Relaxed crystal structures

Cr2CuAs2 (P4/nmm), relaxed in r2SCAN+rVV10:
{"group": "P4/nmm", "origin": 2, "cell": {"a": 3.713, "c": 11.221}, "sites": [["Cr", "2a", 0.75, 0.25, 0], ["Cr", "2c", 0.25, 0.25, 0.3877], ["Cu", "2c", 0.25, 0.25, 0.828], ["As", "2c", 0.25, 0.25, 0.1541], ["As", "2c", 0.25, 0.25, 0.6124]]}

Cr2CuAs2 (P-6m2), relaxed in r2SCAN+rVV10:
{"group": "P-6m2", "cell": {"a": 3.923, "c": 6.145}, "sites": [["Cr", "2g", 0, 0, 0.2701], ["As", "1c", "1/3", "2/3", 0], ["Cu", "1e", "2/3", "1/3", 0], ["As", "1f", "2/3", "1/3", 0.5]]}

Cr2CuAs2 (P3m1), relaxed in r2SCAN+rVV10:
{"group": "P3m1", "cell": {"a": 3.975, "c": 6.129}, "sites": [["Cr", "1a", 0, 0, 0], ["As", "1b", "1/3", "2/3", 0.2125], ["As", "1c", "2/3", "1/3", 0.7592], ["Cu", "1c", "2/3", "1/3", 0.3506], ["Cr", "1b", "1/3", "2/3", 0.6169]]}

Cr2CuAs2 (P21/m), relaxed in r2SCAN+rVV10:
{"group": "P2_1/m", "cell": {"a": 5.841, "b": 3.656, "c": 58.023, "beta": 89.07}, "sites": [["Cr", "2e", -0.0034, 0.25, 0.0285], ["Cr", "2e", 0.4973, 0.25, 0.0258], ["Cr", "2e", -0.0161, 0.75, 0.0796], ["Cr", "2e", 0.4835, 0.75, 0.082], ["Cr", "2e", -0.0192, 0.25, 0.1366], ["Cr", "2e", 0.4816, 0.25, 0.1325], ["Cr", "2e", -0.0359, 0.75, 0.1866], ["Cr", "2e", 0.4656, 0.75, 0.1893], ["Cr", "2e", -0.0365, 0.25, 0.2421], ["Cr", "2e", 0.461, 0.25, 0.2394], ["Cr", "2e", -0.0488, 0.75, 0.2933], ["Cr", "2e", 0.4507, 0.75, 0.2966], ["Cr", "2e", -0.052, 0.25, 0.35], ["Cr", "2e", 0.4505, 0.25, 0.3461], ["Cr", "2e", -0.0726, 0.75, 0.3947], ["Cr", "2e", 0.4336, 0.75, 0.4067], ["As", "2e", 0.7601, 0.75, 0.0091], ["As", "2e", 0.2549, 0.75, 0.0448], ["As", "2e", 0.7258, 0.25, 0.0632], ["As", "2e", 0.2175, 0.25, 0.0985], ["As", "2e", 0.7467, 0.75, 0.1169], ["As", "2e", 0.2419, 0.75, 0.1519], ["As", "2e", 0.7045, 0.25, 0.1703], ["As", "2e", 0.201, 0.25, 0.2048], ["As", "2e", 0.7252, 0.75, 0.2238], ["As", "2e", 0.2207, 0.75, 0.2587], ["As", "2e", 0.693, 0.25, 0.2769], ["As", "2e", 0.1828, 0.25, 0.3123], ["As", "2e", 0.7181, 0.75, 0.3308], ["As", "2e", 0.2222, 0.75, 0.365], ["As", "2e", 0.6554, 0.25, 0.3846], ["As", "2e", 0.1415, 0.25, 0.4149], ["Cu", "2e", 0.7357, 0.25, 0.4289], ["Cu", "2e", 0.0319, 0.75, 0.441], ["Cu", "2e", 0.3513, 0.25, 0.4492], ["Cu", "2e", 0.6328, 0.75, 0.4568], ["Cu", "2e", 0.9399, 0.25, 0.4678], ["Cu", "2e", 0.2446, 0.75, 0.4774], ["Cu", "2e", 0.5466, 0.25, 0.4858], ["Cu", "2e", 0.8467, 0.75, 0.4949]]}

Cr2CuAs2 (P3m1), relaxed in r2SCAN+rVV10:
{"group": "P3m1", "cell": {"a": 3.814, "c": 99.152}, "sites": [["Cr", "1a", 0, 0, 0], ["Cr", "1a", 0, 0, 0.0266], ["Cr", "1a", 0, 0, 0.0536], ["Cr", "1a", 0, 0, 0.0806], ["Cr", "1a", 0, 0, 0.1075], ["Cr", "1a", 0, 0, 0.1345], ["Cr", "1a", 0, 0, 0.1615], ["Cr", "1a", 0, 0, 0.1884], ["Cr", "1a", 0, 0, 0.2154], ["Cr", "1a", 0, 0, 0.2424], ["Cr", "1a", 0, 0, 0.2693], ["Cr", "1a", 0, 0, 0.2963], ["Cr", "1a", 0, 0, 0.3233], ["Cr", "1a", 0, 0, 0.3502], ["Cr", "1a", 0, 0, 0.3772], ["Cr", "1a", 0, 0, 0.4042], ["Cr", "1a", 0, 0, 0.4311], ["Cr", "1a", 0, 0, 0.4581], ["Cr", "1a", 0, 0, 0.4851], ["Cr", "1a", 0, 0, 0.512], ["Cr", "1a", 0, 0, 0.539], ["Cr", "1a", 0, 0, 0.566], ["Cr", "1a", 0, 0, 0.5929], ["Cr", "1a", 0, 0, 0.6199], ["Cr", "1a", 0, 0, 0.6469], ["Cr", "1a", 0, 0, 0.6738], ["Cr", "1a", 0, 0, 0.7008], ["Cr", "1a", 0, 0, 0.7278], ["Cr", "1a", 0, 0, 0.7548], ["Cr", "1a", 0, 0, 0.7818], ["Cr", "1a", 0, 0, 0.8088], ["Cr", "1a", 0, 0, 0.8362], ["As", "1b", "1/3", "2/3", 0.0133], ["As", "1c", "2/3", "1/3", 0.0399], ["As", "1b", "1/3", "2/3", 0.0671], ["As", "1c", "2/3", "1/3", 0.094], ["As", "1b", "1/3", "2/3", 0.121], ["As", "1c", "2/3", "1/3", 0.148], ["As", "1b", "1/3", "2/3", 0.175], ["As", "1c", "2/3", "1/3", 0.2019], ["As", "1b", "1/3", "2/3", 0.2289], ["As", "1c", "2/3", "1/3", 0.2558], ["As", "1b", "1/3", "2/3", 0.2828], ["As", "1c", "2/3", "1/3", 0.3098], ["As", "1b", "1/3", "2/3", 0.3367], ["As", "1c", "2/3", "1/3", 0.3637], ["As", "1b", "1/3", "2/3", 0.3907], ["As", "1c", "2/3", "1/3", 0.4176], ["As", "1b", "1/3", "2/3", 0.4446], ["As", "1c", "2/3", "1/3", 0.4716], ["As", "1b", "1/3", "2/3", 0.4986], ["As", "1c", "2/3", "1/3", 0.5255], ["As", "1b", "1/3", "2/3", 0.5525], ["As", "1c", "2/3", "1/3", 0.5795], ["As", "1b", "1/3", "2/3", 0.6064], ["As", "1c", "2/3", "1/3", 0.6334], ["As", "1b", "1/3", "2/3", 0.6604], ["As", "1c", "2/3", "1/3", 0.6873], ["As", "1b", "1/3", "2/3", 0.7143], ["As", "1c", "2/3", "1/3", 0.7413], ["As", "1b", "1/3", "2/3", 0.7682], ["As", "1c", "2/3", "1/3", 0.7952], ["As", "1b", "1/3", "2/3", 0.8221], ["As", "1c", "2/3", "1/3", 0.8497], ["Cu", "1b", "1/3", "2/3", 0.8597], ["Cu", "1a", 0, 0, 0.8697], ["Cu", "1c", "2/3", "1/3", 0.8774], ["Cu", "1b", "1/3", "2/3", 0.8862], ["Cu", "1a", 0, 0, 0.8949], ["Cu", "1c", "2/3", "1/3", 0.9033], ["Cu", "1b", "1/3", "2/3", 0.9119], ["Cu", "1a", 0, 0, 0.9205], ["Cu", "1c", "2/3", "1/3", 0.929], ["Cu", "1b", "1/3", "2/3", 0.9375], ["Cu", "1a", 0, 0, 0.9462], ["Cu", "1c", "2/3", "1/3", 0.9546], ["Cu", "1b", "1/3", "2/3", 0.963], ["Cu", "1a", 0, 0, 0.9721], ["Cu", "1c", "2/3", "1/3", 0.9806], ["Cu", "1b", "1/3", "2/3", 0.9879]]}

Cr2CuAs2 (Immm), relaxed in r2SCAN+rVV10:
{"group": "Immm", "cell": {"a": 5.356, "b": 3.711, "c": 123.735}, "sites": [["Cu", "2a", 0, 0, 0], ["Cu", "2b", 0.5, 0, 0], ["Cu", "8m", 0.2475, 0.5, 0.0099], ["Cu", "4i", 0, 0, 0.0202], ["Cu", "4j", 0.5, 0, 0.0193], ["Cu", "8m", 0.2631, 0.5, 0.0296], ["Cu", "4j", 0.5, 0, 0.0393], ["Cr", "8m", 0.2485, 0.5, 0.0516], ["Cr", "8m", 0.2494, 0, 0.078], ["Cr", "8m", 0.2501, 0.5, 0.1044], ["Cr", "8m", 0.25, 0, 0.1309], ["Cr", "8m", 0.25, 0.5, 0.1574], ["Cr", "8m", 0.25, 0, 0.1838], ["Cr", "8m", 0.25, 0.5, 0.2103], ["Cr", "8m", 0.25, 0, 0.2368], ["As", "4i", 0, 0, 0.0407], ["As", "4j", 0.5, 0, 0.0604], ["As", "4j", 0, 0.5, 0.069], ["As", "4i", 0.5, 0.5, 0.0868], ["As", "4i", 0, 0, 0.0955], ["As", "4j", 0.5, 0, 0.1133], ["As", "4j", 0, 0.5, 0.1219], ["As", "4i", 0.5, 0.5, 0.1398], ["As", "4i", 0, 0, 0.1484], ["As", "4j", 0.5, 0, 0.1663], ["As", "4j", 0, 0.5, 0.1749], ["As", "4i", 0.5, 0.5, 0.1928], ["As", "4i", 0, 0, 0.2014], ["As", "4j", 0.5, 0, 0.2192], ["As", "4j", 0, 0.5, 0.2278], ["As", "4i", 0.5, 0.5, 0.2457]]}

Cr2CuAs2 (P21/m), relaxed in r2SCAN+rVV10:
{"group": "P2_1/m", "cell": {"a": 5.725, "b": 3.682, "c": 58.804, "beta": 89.23}, "sites": [["Cr", "2e", -0.0033, 0.25, 0.0282], ["Cr", "2e", 0.4993, 0.25, 0.026], ["Cr", "2e", -0.0166, 0.75, 0.0778], ["Cr", "2e", 0.4829, 0.75, 0.0824], ["Cr", "2e", -0.0158, 0.25, 0.1341], ["Cr", "2e", 0.4822, 0.25, 0.132], ["Cr", "2e", -0.0285, 0.75, 0.1866], ["Cr", "2e", 0.4735, 0.75, 0.1881], ["Cr", "2e", -0.03, 0.25, 0.241], ["Cr", "2e", 0.4701, 0.25, 0.2399], ["Cr", "2e", -0.0348, 0.75, 0.2939], ["Cr", "2e", 0.4632, 0.75, 0.2941], ["Cr", "2e", -0.0452, 0.25, 0.3495], ["Cr", "2e", 0.4595, 0.25, 0.3474], ["Cr", "2e", -0.0615, 0.75, 0.3952], ["Cr", "2e", 0.4447, 0.75, 0.4069], ["As", "2e", 0.7646, 0.75, 0.0089], ["As", "2e", 0.2585, 0.75, 0.0443], ["As", "2e", 0.7221, 0.25, 0.063], ["As", "2e", 0.2177, 0.25, 0.0972], ["As", "2e", 0.7482, 0.75, 0.1159], ["As", "2e", 0.2429, 0.75, 0.1513], ["As", "2e", 0.714, 0.25, 0.1691], ["As", "2e", 0.2146, 0.25, 0.2046], ["As", "2e", 0.7285, 0.75, 0.2232], ["As", "2e", 0.2193, 0.75, 0.2581], ["As", "2e", 0.7144, 0.25, 0.2768], ["As", "2e", 0.2058, 0.25, 0.3124], ["As", "2e", 0.7181, 0.75, 0.3302], ["As", "2e", 0.2239, 0.75, 0.3649], ["As", "2e", 0.6677, 0.25, 0.3849], ["As", "2e", 0.1532, 0.25, 0.4151], ["Cu", "2e", 0.7436, 0.25, 0.4294], ["Cu", "2e", 0.041, 0.75, 0.441], ["Cu", "2e", 0.3564, 0.25, 0.4496], ["Cu", "2e", 0.6384, 0.75, 0.4569], ["Cu", "2e", 0.9445, 0.25, 0.4678], ["Cu", "2e", 0.2475, 0.75, 0.4775], ["Cu", "2e", 0.5486, 0.25, 0.4859], ["Cu", "2e", 0.8474, 0.75, 0.4949]]}

Cr2CuAs2 (Cmcm), relaxed in r2SCAN+rVV10:
{"group": "Cmcm", "cell": {"a": 3.715, "b": 61.4, "c": 5.378}, "sites": [["Cr", "8f", 0, 0.064, 0.0004], ["Cr", "8f", 0, 0.1702, 0.5001], ["Cr", "8f", 0, 0.2766, 0], ["Cr", "8f", 0, 0.383, 0.5004], ["Cu", "4c", 0, 0.4616, 0.25], ["Cu", "4c", 0, 0.5029, 0.25], ["Cu", "8f", 0, 0.0196, 0.5196], ["As", "4c", 0, 0.099, 0.25], ["As", "4c", 0, 0.2055, 0.25], ["As", "4c", 0, 0.3119, 0.25], ["As", "4c", 0, 0.4184, 0.25], ["As", "4c", 0, 0.5432, 0.25], ["As", "4c", 0, 0.6523, 0.25], ["As", "4c", 0, 0.7587, 0.25], ["As", "4c", 0, 0.8652, 0.25]]}
